Relaxed structures from a DFT study of MoO2Cl2 adsorbed on Mo(321) precovered with 10.8 O per nm²

They can include metastable forms and reference structures, such as a clean host or a free molecule. Learned potentials proposed many of the starting structures, and made any amorphous part.

A slab (Cl2Mo67O14), relaxed in rev-vdW-DF2 with the first 30 atoms held:
83
Lattice="9.9571 0 0 -1.9914 11.1768 0 0 0 25" pbc="T T F"
Mo 0 0 6
Mo 7.966 1.863 6
Mo 5.974 3.726 6
Mo 3.983 5.588 6
Mo 1.991 7.451 6
Mo 0 9.314 6
Mo 2.987 0.532 6.841
Mo 0.996 2.395 6.841
Mo 8.961 4.258 6.841
Mo 6.97 6.121 6.841
Mo 4.978 7.983 6.841
Mo 2.987 9.846 6.841
Mo 5.974 1.065 7.683
Mo 3.983 2.927 7.683
Mo 1.991 4.79 7.683
Mo 0 6.653 7.683
Mo 7.966 8.516 7.683
Mo 5.974 10.379 7.683
Mo 8.961 1.597 8.525
Mo 6.97 3.46 8.525
Mo 4.978 5.322 8.525
Mo 2.987 7.185 8.525
Mo 0.996 9.048 8.525
Mo -0.996 10.911 8.525
Mo 3.983 0.266 9.366
Mo 1.991 2.129 9.366
Mo 0 3.992 9.366
Mo 7.966 5.854 9.366
Mo 5.974 7.717 9.366
Mo 3.983 9.58 9.366
Mo 6.944 0.826 10.209
Mo 4.972 2.673 10.221
Mo 2.988 4.514 10.156
Mo 1.003 6.381 10.216
Mo -1 8.263 10.181
Mo 6.955 10.126 10.183
Mo 5.992 5.06 11.043
Mo 3.988 6.927 11.033
Mo 1.993 8.804 11.043
Mo -0.009 1.333 11.059
Mo 7.972 3.178 11.072
Mo 0.003 10.638 11.054
Mo 4.949 0.051 11.947
Mo 2.961 1.883 11.913
Mo 0.977 3.73 11.932
Mo -0.992 5.61 11.907
Mo 6.979 7.485 11.9
Mo 4.95 9.371 11.909
Mo 2.02 6.085 12.643
Mo 7.949 0.513 12.741
Mo 3.982 4.315 12.728
Mo 0.026 7.952 12.714
Mo 7.979 9.815 12.72
Mo 5.945 2.48 12.876
Mo 5.034 6.824 13.53
Mo 0.976 1.101 13.608
Mo 7.031 4.905 13.56
Mo 2.976 8.592 13.605
Mo 0.973 10.47 13.623
Mo 8.91 3.002 13.664
O 1.303 7.186 14.192
O -0.783 9.031 14.23
O 7.232 10.962 14.218
O 7.233 1.636 14.261
Mo 3.749 1.867 14.486
Mo 5.804 9.312 14.549
Mo 1.745 3.709 14.57
Mo -0.079 5.679 14.557
Mo 7.813 7.474 14.555
Mo 3.813 11.159 14.572
O 2.304 0.536 15.049
O 0.369 2.372 15.033
Mo 4.73 4.447 15.031
O 6.149 5.992 15.046
O 4.341 8 15.005
O 2.347 9.87 15.029
Cl 8.205 4.108 15.695
O 3.316 3.382 15.822
O 1.239 4.984 15.854
O -0.91 6.821 15.87
O 6.985 8.602 15.873
O 5.015 10.473 15.869
Cl 5.067 1.289 16.48

A slab (Cl2Mo67O14), relaxed in rev-vdW-DF2 with the first 30 atoms held:
83
Lattice="9.9571 0 0 -1.9914 11.1768 0 0 0 25" pbc="T T F"
Mo 0 0 6
Mo 7.966 1.863 6
Mo 5.974 3.726 6
Mo 3.983 5.588 6
Mo 1.991 7.451 6
Mo 0 9.314 6
Mo 2.987 0.532 6.841
Mo 0.996 2.395 6.841
Mo 8.961 4.258 6.841
Mo 6.97 6.121 6.841
Mo 4.978 7.983 6.841
Mo 2.987 9.846 6.841
Mo 5.974 1.065 7.683
Mo 3.983 2.927 7.683
Mo 1.991 4.79 7.683
Mo 0 6.653 7.683
Mo 7.966 8.516 7.683
Mo 5.974 10.379 7.683
Mo 8.961 1.597 8.525
Mo 6.97 3.46 8.525
Mo 4.978 5.322 8.525
Mo 2.987 7.185 8.525
Mo 0.996 9.048 8.525
Mo -0.996 10.911 8.525
Mo 3.983 0.266 9.366
Mo 1.991 2.129 9.366
Mo 0 3.992 9.366
Mo 7.966 5.854 9.366
Mo 5.974 7.717 9.366
Mo 3.983 9.58 9.366
Mo 6.958 0.82 10.207
Mo 4.984 2.664 10.192
Mo 2.992 4.526 10.193
Mo 0.99 6.39 10.168
Mo -1.008 8.266 10.165
Mo 6.961 10.122 10.181
Mo 2.008 8.791 11.03
Mo -0.006 1.342 11.065
Mo 7.967 3.196 11.094
Mo 5.991 5.042 11.086
Mo 3.992 6.913 11.051
Mo -0.002 10.655 11.051
Mo 4.954 0.037 11.933
Mo 2.975 1.878 11.901
Mo 0.959 3.739 11.927
Mo 8.951 5.63 11.871
Mo 6.959 7.483 11.925
Mo 4.956 9.346 11.93
Mo 0.105 8.017 12.646
Mo 7.998 0.473 12.734
Mo 4.009 4.2 12.735
Mo 1.984 6.093 12.677
Mo 8.013 9.829 12.712
Mo 6.005 2.41 12.825
Mo 4.912 6.712 13.609
Mo 2.959 8.65 13.613
Mo 0.955 10.49 13.626
Mo 0.945 1.197 13.652
Mo 8.867 3.053 13.716
Mo 6.961 4.953 13.665
O 7.282 1.583 14.243
O 3.182 5.389 14.166
O 1.278 7.272 14.189
O -0.709 9.039 14.23
O 7.272 10.944 14.222
Mo 3.7 1.833 14.44
Mo -0.096 5.684 14.405
Mo 7.882 7.533 14.422
Mo 1.761 3.754 14.525
Mo 5.746 9.235 14.55
Mo 3.827 11.157 14.513
O 4.285 7.982 15.042
O 2.345 9.92 15.047
O 2.248 0.537 15.069
O 0.344 2.471 15.088
O 5.614 5.627 15.148
Mo 5.242 3.681 15.352
O 3.291 3.376 15.769
O 0.833 4.975 15.828
O 7.013 8.33 15.831
O 5.022 10.433 15.835
Cl 7.678 3.85 15.855
Cl 5.179 1.441 16.471

A slab (Cl2Mo67O14), relaxed in rev-vdW-DF2 with the first 30 atoms held:
83
Lattice="9.9571 0 0 -1.9914 11.1768 0 0 0 25" pbc="T T F"
Mo 0 0 6
Mo 7.966 1.863 6
Mo 5.974 3.726 6
Mo 3.983 5.588 6
Mo 1.991 7.451 6
Mo 0 9.314 6
Mo 2.987 0.532 6.841
Mo 0.996 2.395 6.841
Mo 8.961 4.258 6.841
Mo 6.97 6.121 6.841
Mo 4.978 7.983 6.841
Mo 2.987 9.846 6.841
Mo 5.974 1.065 7.683
Mo 3.983 2.927 7.683
Mo 1.991 4.79 7.683
Mo 0 6.653 7.683
Mo 7.966 8.516 7.683
Mo 5.974 10.379 7.683
Mo 8.961 1.597 8.525
Mo 6.97 3.46 8.525
Mo 4.978 5.322 8.525
Mo 2.987 7.185 8.525
Mo 0.996 9.048 8.525
Mo -0.996 10.911 8.525
Mo 3.983 0.266 9.366
Mo 1.991 2.129 9.366
Mo 0 3.992 9.366
Mo 7.966 5.854 9.366
Mo 5.974 7.717 9.366
Mo 3.983 9.58 9.366
Mo 6.953 0.816 10.204
Mo 4.967 2.675 10.207
Mo 3.002 4.517 10.173
Mo 1.018 6.386 10.198
Mo -0.991 8.246 10.17
Mo 6.951 10.11 10.189
Mo -0.014 1.322 11.036
Mo 0.015 10.646 11.04
Mo 7.941 3.201 11.057
Mo 5.972 5.073 11.083
Mo 4.018 6.907 11.073
Mo 2.027 8.779 11.06
Mo 4.974 0.034 11.914
Mo 2.95 1.893 11.916
Mo 0.955 3.713 11.863
Mo 8.943 5.591 11.902
Mo 7.005 7.453 11.908
Mo 4.982 9.335 11.963
Mo 7.971 0.509 12.729
Mo 2.027 6.046 12.68
Mo 0.015 7.942 12.678
Mo 8.036 9.824 12.674
Mo 5.974 2.447 12.777
Mo 4.01 4.245 12.767
Mo 0.906 1.121 13.582
Mo 8.852 3.039 13.628
Mo 4.901 6.734 13.607
Mo 2.971 8.579 13.605
Mo 1.019 10.509 13.592
Mo 6.969 4.942 13.663
O 1.287 7.251 14.13
O 7.212 1.658 14.243
O -0.642 9.147 14.203
O 7.234 10.924 14.221
Mo 1.656 3.566 14.356
Mo 5.77 0.024 14.475
Mo -0.098 5.622 14.495
Mo 3.749 1.817 14.555
Mo 5.907 9.43 14.58
Mo 8.084 7.646 14.705
O 2.262 0.544 15.006
O 0.19 2.334 15.029
O 8.428 4.385 15.046
O 2.357 9.878 15.01
O 6.193 7.532 15.05
Mo 3.492 4.982 15.314
O 1.454 5.084 15.688
O 5.035 1.297 15.795
O 3.046 3.133 15.861
O -0.825 6.869 15.946
Cl 3.559 7.328 15.854
O 5.08 10.395 15.858
Cl 5.802 4.643 15.975

A slab (Cl2Mo67O14), relaxed in rev-vdW-DF2 with the first 30 atoms held:
83
Lattice="9.9571 0 0 -1.9914 11.1768 0 0 0 25" pbc="T T F"
Mo 0 0 6
Mo 7.966 1.863 6
Mo 5.974 3.726 6
Mo 3.983 5.588 6
Mo 1.991 7.451 6
Mo 0 9.314 6
Mo 2.987 0.532 6.841
Mo 0.996 2.395 6.841
Mo 8.961 4.258 6.841
Mo 6.97 6.121 6.841
Mo 4.978 7.983 6.841
Mo 2.987 9.846 6.841
Mo 5.974 1.065 7.683
Mo 3.983 2.927 7.683
Mo 1.991 4.79 7.683
Mo 0 6.653 7.683
Mo 7.966 8.516 7.683
Mo 5.974 10.379 7.683
Mo 8.961 1.597 8.525
Mo 6.97 3.46 8.525
Mo 4.978 5.322 8.525
Mo 2.987 7.185 8.525
Mo 0.996 9.048 8.525
Mo -0.996 10.911 8.525
Mo 3.983 0.266 9.366
Mo 1.991 2.129 9.366
Mo 0 3.992 9.366
Mo 7.966 5.854 9.366
Mo 5.974 7.717 9.366
Mo 3.983 9.58 9.366
Mo 6.954 0.834 10.197
Mo 4.969 2.672 10.212
Mo 2.994 4.501 10.183
Mo 1.02 6.373 10.207
Mo -0.993 8.255 10.167
Mo 6.959 10.122 10.179
Mo 2.013 8.793 11.032
Mo -0.008 10.638 11.042
Mo -0.017 1.334 11.071
Mo 7.96 3.207 11.099
Mo 5.983 5.035 11.063
Mo 4.024 6.915 11.056
Mo 4.95 0.025 11.931
Mo 2.961 1.879 11.905
Mo -0.989 5.608 11.88
Mo 6.995 7.477 11.936
Mo 4.971 9.374 11.854
Mo 0.983 3.704 11.955
Mo 2.056 6.039 12.648
Mo 7.939 0.489 12.743
Mo 0.082 7.967 12.673
Mo 8.007 9.797 12.711
Mo 5.981 2.402 12.815
Mo 4.039 4.275 12.819
Mo 5.016 6.84 13.466
Mo 0.86 1.102 13.621
Mo 7.011 5.016 13.647
Mo 2.975 8.614 13.592
Mo 0.924 10.449 13.597
Mo 8.783 3.062 13.715
O 1.403 7.246 14.157
O -0.706 9.054 14.24
O 7.208 10.907 14.222
O 7.235 1.606 14.273
Mo 3.652 1.724 14.372
Mo 0.053 5.581 14.351
Mo 5.719 9.338 14.43
Mo 1.649 3.552 14.607
O 4.99 5.181 14.582
Mo 3.772 11.137 14.581
Mo 7.991 7.559 14.746
O 2.193 0.475 15.04
O 4.342 7.966 14.964
O 2.311 9.864 15.036
O 0.174 2.336 15.066
Mo 5.239 3.4 15.287
O 3.29 3.33 15.687
O -0.795 6.688 15.81
O 4.991 10.444 15.841
Cl 7.572 3.986 15.879
O 0.979 4.781 15.868
O 6.82 8.339 15.852
Cl 5.169 1.344 16.644

A slab (Mo66O12), relaxed in rev-vdW-DF2 with the first 30 atoms held:
78
Lattice="9.9571 0 0 -1.9914 11.1768 0 0 0 25" pbc="T T F"
Mo 0 0 6
Mo 7.966 1.863 6
Mo 5.974 3.726 6
Mo 3.983 5.588 6
Mo 1.991 7.451 6
Mo 0 9.314 6
Mo 2.987 0.532 6.841
Mo 0.996 2.395 6.841
Mo 8.961 4.258 6.841
Mo 6.97 6.121 6.841
Mo 4.978 7.983 6.841
Mo 2.987 9.846 6.841
Mo 5.974 1.065 7.683
Mo 3.983 2.927 7.683
Mo 1.991 4.79 7.683
Mo 0 6.653 7.683
Mo 7.966 8.516 7.683
Mo 5.974 10.379 7.683
Mo 8.961 1.597 8.525
Mo 6.97 3.46 8.525
Mo 4.978 5.322 8.525
Mo 2.987 7.185 8.525
Mo 0.996 9.048 8.525
Mo -0.996 10.911 8.525
Mo 3.983 0.266 9.366
Mo 1.991 2.129 9.366
Mo 0 3.992 9.366
Mo 7.966 5.854 9.366
Mo 5.974 7.717 9.366
Mo 3.983 9.58 9.366
Mo 6.96 0.81 10.212
Mo 4.983 2.66 10.193
Mo 3.001 4.527 10.21
Mo 1.013 6.389 10.185
Mo -1 8.259 10.184
Mo 6.966 10.129 10.192
Mo -0.005 1.322 11.071
Mo 7.97 3.174 11.074
Mo 5.995 5.048 11.051
Mo 4.01 6.916 11.085
Mo 2.015 8.798 11.067
Mo 0.01 10.64 11.056
Mo 4.98 0.057 11.931
Mo 2.961 1.865 11.909
Mo 0.959 3.73 11.931
Mo -0.999 5.618 11.885
Mo 6.98 7.499 11.887
Mo 4.983 9.341 11.947
Mo 4.037 4.177 12.722
Mo 2.01 6.077 12.721
Mo 0.089 7.987 12.689
Mo 8.005 9.832 12.746
Mo 7.997 0.485 12.769
Mo 6.001 2.461 12.812
Mo 6.994 4.968 13.506
Mo 0.865 1.16 13.639
Mo 4.933 6.635 13.561
Mo 2.994 8.677 13.623
Mo 0.921 10.464 13.636
Mo 8.845 3.111 13.672
O 3.238 5.268 14.249
O 1.273 7.23 14.214
O -0.643 9.124 14.217
Mo 3.671 1.72 14.319
O 7.259 1.681 14.273
Mo 7.831 7.362 14.339
O 7.243 10.946 14.278
Mo 1.778 3.712 14.414
Mo 5.775 0.068 14.518
Mo -0.125 5.631 14.471
Mo 5.774 9.288 14.581
O 0.297 2.488 15.033
O 4.368 7.921 14.993
O 2.345 9.944 15.041
O 2.238 0.585 15.076
O 6.994 8.308 15.729
O 0.886 4.87 15.807
O 4.946 10.522 15.82
